Relaxed structures: Fm-3m ZrN(100) on P42/mnm MoO2(001)

9 cells of ZrN(100) on 4 of MoO2(001), with [01-1] along [100]; the film is strained by +1.1% and +1.1% in the plane and −0.1% along its normal. The learned potential PET-MAD placed the film on the substrate, for up to three pairs of terminations. DFT then relaxed up to 6 Å on each side of the interface, with the rest of the substrate held and the rest of the film rigid, and the same atoms of each slab alone.

The interface (36 Mo, 54 N, 72 O and 54 Zr atoms), relaxed in r2SCAN+rVV10:
216
Lattice="9.8239 0 0 0 9.8239 0 0 0 38.4" pbc="T T F"
O 1.306 1.305 6.924
O 6.218 1.305 6.924
O 3.607 3.607 6.917
O 8.519 3.607 6.917
O 1.306 6.217 6.924
O 6.218 6.217 6.924
O 3.607 8.519 6.917
O 8.519 8.519 6.917
Mo 4.91 4.91 7.169
Mo 9.822 4.91 7.169
Mo 4.91 9.822 7.169
Mo 9.822 9.822 7.169
O 3.824 1.087 8.324
O 8.736 1.087 8.324
Mo 2.455 2.452 8.277
Mo 7.367 2.452 8.277
O 1.086 3.823 8.32
O 5.998 3.823 8.32
O 3.824 5.999 8.324
O 8.736 5.999 8.324
Mo 2.455 7.364 8.277
Mo 7.367 7.364 8.277
O 1.086 8.735 8.32
O 5.998 8.735 8.32
O 1.378 1.375 9.607
O 6.29 1.375 9.607
O 3.535 3.534 9.605
O 8.447 3.534 9.605
Mo 0 4.91 9.613
Mo 4.912 4.91 9.613
O 1.378 6.287 9.607
O 6.29 6.287 9.607
O 3.535 8.447 9.605
O 8.447 8.447 9.605
Mo 0 9.822 9.613
Mo 4.912 9.822 9.613
Mo 2.457 2.454 10.84
Mo 7.369 2.454 10.84
Mo 2.457 7.365 10.84
Mo 7.369 7.365 10.84
O 3.851 1.058 11.02
O 8.763 1.058 11.02
O 1.057 3.852 11.018
O 5.969 3.852 11.018
O 3.851 5.97 11.02
O 8.763 5.97 11.02
O 1.057 8.764 11.018
O 5.969 8.764 11.018
Mo 0 0 12.427
Mo 4.912 0 12.427
O 1.382 1.382 12.427
O 6.294 1.382 12.427
O 3.53 3.53 12.427
O 8.442 3.53 12.427
Mo 0 4.912 12.427
Mo 4.912 4.912 12.427
O 1.382 6.294 12.427
O 6.294 6.294 12.427
O 3.53 8.442 12.427
O 8.442 8.442 12.427
O 3.833 1.095 13.738
O 1.071 3.801 13.743
O 6.018 3.806 13.713
O 3.828 5.997 13.709
O 8.73 5.994 13.738
O 6.022 8.754 13.743
O 8.738 1.087 13.778
Mo 2.461 7.363 13.762
O 1.057 8.767 13.759
Mo 2.458 2.449 13.857
Mo 7.363 2.461 13.912
Mo 7.375 7.367 13.856
Mo 4.916 4.909 14.943
Mo 4.932 0.013 14.988
Mo 9.812 4.892 14.985
O 1.357 6.233 15.038
O 3.592 8.465 15.036
O 1.377 1.376 15.144
O 3.559 3.526 15.13
O 6.298 6.266 15.13
O 8.451 8.445 15.143
Mo 0.018 9.807 15.051
O 6.247 1.431 15.202
O 8.394 3.577 15.201
Mo 2.481 7.343 16.208
O 3.88 5.943 16.267
Mo 2.479 2.45 16.405
Mo 7.376 7.343 16.404
O 1.131 8.693 16.365
O 3.867 1.033 16.474
Mo 7.206 2.62 16.5
O 1.012 3.824 16.46
O 5.852 3.963 16.526
O 8.796 5.958 16.474
O 6.003 8.811 16.459
O 8.698 1.126 16.67
Mo 0.005 9.819 17.535
Mo 0.233 5.086 17.773
O 1.621 6.474 17.764
O 3.35 8.201 17.765
Mo 4.737 9.59 17.77
O 1.639 1.1 17.861
O 6.146 1.38 17.906
O 3.205 3.74 17.883
O 8.446 3.673 17.905
O 6.083 6.619 17.882
O 8.723 8.186 17.862
Mo 4.565 5.261 18.024
Zr 2.475 7.349 19.563
Zr 2.506 0.833 19.831
Zr 8.989 7.316 19.829
Zr 5.871 0.797 19.857
Zr 2.565 3.985 19.879
Zr 9.026 3.95 19.857
N 0.832 5.62 19.933
N 4.17 5.651 19.927
Zr 5.836 7.255 19.88
N 0.926 8.896 19.92
N 4.201 8.989 19.935
N 0.864 2.39 20.131
N 4.171 2.368 20.13
Zr 5.923 3.897 20.085
N 7.454 5.65 20.131
N 7.432 8.957 20.13
Zr 9.027 0.794 20.16
N 7.489 2.333 20.184
N 2.529 7.292 22.103
N 2.515 0.735 22.167
N 2.534 4.017 22.226
Zr 0.88 5.665 22.233
Zr 4.128 5.693 22.193
N 5.805 7.288 22.227
N 9.088 7.306 22.166
Zr 0.941 8.88 22.24
Zr 4.157 8.942 22.233
N 5.804 0.738 22.266
N 9.097 0.725 22.284
Zr 4.146 2.342 22.292
Zr 0.927 2.415 22.299
N 5.789 4.032 22.262
N 9.084 4.018 22.266
Zr 7.48 5.675 22.292
Zr 7.407 8.895 22.299
Zr 7.433 2.389 22.354
Zr 2.53 0.742 24.544
Zr 5.805 0.742 24.544
Zr 9.08 0.742 24.544
N 0.893 2.379 24.544
N 4.168 2.379 24.544
N 7.442 2.379 24.544
Zr 2.53 4.016 24.544
Zr 5.805 4.016 24.544
Zr 9.08 4.016 24.544
N 0.893 5.654 24.544
N 4.168 5.654 24.544
N 7.442 5.654 24.544
Zr 2.53 7.291 24.544
Zr 5.805 7.291 24.544
Zr 9.08 7.291 24.544
N 0.893 8.928 24.544
N 4.168 8.928 24.544
N 7.442 8.928 24.544
N 2.53 0.742 26.831
N 5.805 0.742 26.831
N 9.08 0.742 26.831
Zr 0.893 2.379 26.831
Zr 4.168 2.379 26.831
Zr 7.442 2.379 26.831
N 2.53 4.016 26.831
N 5.805 4.016 26.831
N 9.08 4.016 26.831
Zr 0.893 5.654 26.831
Zr 4.168 5.654 26.831
Zr 7.442 5.654 26.831
N 2.53 7.291 26.831
N 5.805 7.291 26.831
N 9.08 7.291 26.831
Zr 0.893 8.928 26.831
Zr 4.168 8.928 26.831
Zr 7.442 8.928 26.831
Zr 2.53 0.741 29.099
Zr 5.805 0.741 29.099
Zr 9.08 0.741 29.099
N 0.895 2.378 29.133
N 4.17 2.378 29.133
N 7.445 2.378 29.133
Zr 2.53 4.016 29.099
Zr 5.805 4.016 29.099
Zr 9.08 4.016 29.099
N 0.895 5.653 29.133
N 4.17 5.653 29.133
N 7.445 5.653 29.133
Zr 2.53 7.29 29.099
Zr 5.805 7.29 29.099
Zr 9.08 7.29 29.099
N 0.895 8.928 29.133
N 4.17 8.928 29.133
N 7.445 8.928 29.133
Zr 0.895 2.38 31.275
Zr 4.169 2.38 31.275
Zr 7.444 2.38 31.275
Zr 0.895 5.654 31.275
Zr 4.169 5.654 31.275
Zr 7.444 5.654 31.275
Zr 0.895 8.929 31.275
Zr 4.169 8.929 31.275
Zr 7.444 8.929 31.275
N 2.535 0.743 31.467
N 5.81 0.743 31.467
N 9.084 0.743 31.467
N 2.535 4.018 31.467
N 5.81 4.018 31.467
N 9.084 4.018 31.467
N 2.535 7.292 31.467
N 5.81 7.292 31.467
N 9.084 7.292 31.467

The strained slab of Fm-3m ZrN(100) alone (54 N and 54 Zr atoms), relaxed in r2SCAN+rVV10:
108
Lattice="9.8239 0 0 0 9.8239 0 0 0 25.6" pbc="T T F"
N 0.909 2.404 7.08
N 4.184 2.404 7.08
N 7.458 2.404 7.08
N 0.909 5.678 7.08
N 4.184 5.678 7.08
N 7.458 5.678 7.08
N 0.909 8.953 7.08
N 4.184 8.953 7.079
N 7.459 8.953 7.08
Zr 2.546 0.766 7.233
Zr 5.821 0.766 7.233
Zr 9.096 0.767 7.233
Zr 2.546 4.041 7.233
Zr 5.821 4.041 7.233
Zr 9.096 4.041 7.233
Zr 2.547 7.316 7.233
Zr 5.821 7.316 7.233
Zr 9.096 7.316 7.233
N 2.546 0.767 9.354
N 5.821 0.767 9.354
N 9.096 0.766 9.354
Zr 0.909 2.404 9.431
Zr 4.184 2.403 9.431
Zr 7.459 2.404 9.431
N 2.547 4.041 9.354
N 5.821 4.041 9.354
N 9.096 4.041 9.354
Zr 0.909 5.678 9.431
Zr 4.184 5.679 9.431
Zr 7.459 5.679 9.431
N 2.546 7.316 9.354
N 5.821 7.316 9.354
N 9.096 7.316 9.354
Zr 0.91 8.953 9.431
Zr 4.184 8.954 9.431
Zr 7.458 8.953 9.431
Zr 2.546 0.767 11.657
Zr 5.821 0.767 11.657
Zr 9.096 0.767 11.657
N 0.909 2.404 11.657
N 4.184 2.404 11.657
N 7.458 2.404 11.657
Zr 2.546 4.041 11.657
Zr 5.821 4.041 11.657
Zr 9.096 4.041 11.657
N 0.909 5.679 11.657
N 4.184 5.679 11.657
N 7.458 5.679 11.657
Zr 2.546 7.316 11.657
Zr 5.821 7.316 11.657
Zr 9.096 7.316 11.657
N 0.909 8.953 11.657
N 4.184 8.953 11.657
N 7.458 8.953 11.657
N 2.546 0.767 13.944
N 5.821 0.767 13.944
N 9.096 0.767 13.944
Zr 0.909 2.404 13.944
Zr 4.184 2.404 13.944
Zr 7.458 2.404 13.944
N 2.546 4.041 13.944
N 5.821 4.041 13.944
N 9.096 4.041 13.944
Zr 0.909 5.679 13.944
Zr 4.184 5.679 13.944
Zr 7.458 5.679 13.944
N 2.546 7.316 13.944
N 5.821 7.316 13.944
N 9.096 7.316 13.944
Zr 0.909 8.953 13.944
Zr 4.184 8.953 13.944
Zr 7.458 8.953 13.944
Zr 2.546 0.766 16.213
Zr 5.821 0.766 16.213
Zr 9.096 0.766 16.213
N 0.911 2.403 16.246
N 4.186 2.403 16.246
N 7.461 2.403 16.246
Zr 2.546 4.041 16.213
Zr 5.821 4.041 16.213
Zr 9.096 4.041 16.213
N 0.911 5.678 16.246
N 4.186 5.678 16.246
N 7.461 5.678 16.246
Zr 2.546 7.315 16.213
Zr 5.821 7.315 16.213
Zr 9.096 7.315 16.213
N 0.911 8.953 16.246
N 4.186 8.953 16.246
N 7.461 8.953 16.246
Zr 0.911 2.405 18.389
Zr 4.186 2.405 18.389
Zr 7.46 2.405 18.389
Zr 0.911 5.679 18.389
Zr 4.186 5.679 18.389
Zr 7.46 5.679 18.389
Zr 0.911 8.954 18.389
Zr 4.186 8.954 18.389
Zr 7.46 8.954 18.389
N 2.551 0.768 18.58
N 5.826 0.768 18.58
N 9.101 0.768 18.58
N 2.551 4.042 18.58
N 5.826 4.042 18.58
N 9.101 4.042 18.58
N 2.551 7.317 18.58
N 5.826 7.317 18.58
N 9.101 7.317 18.58
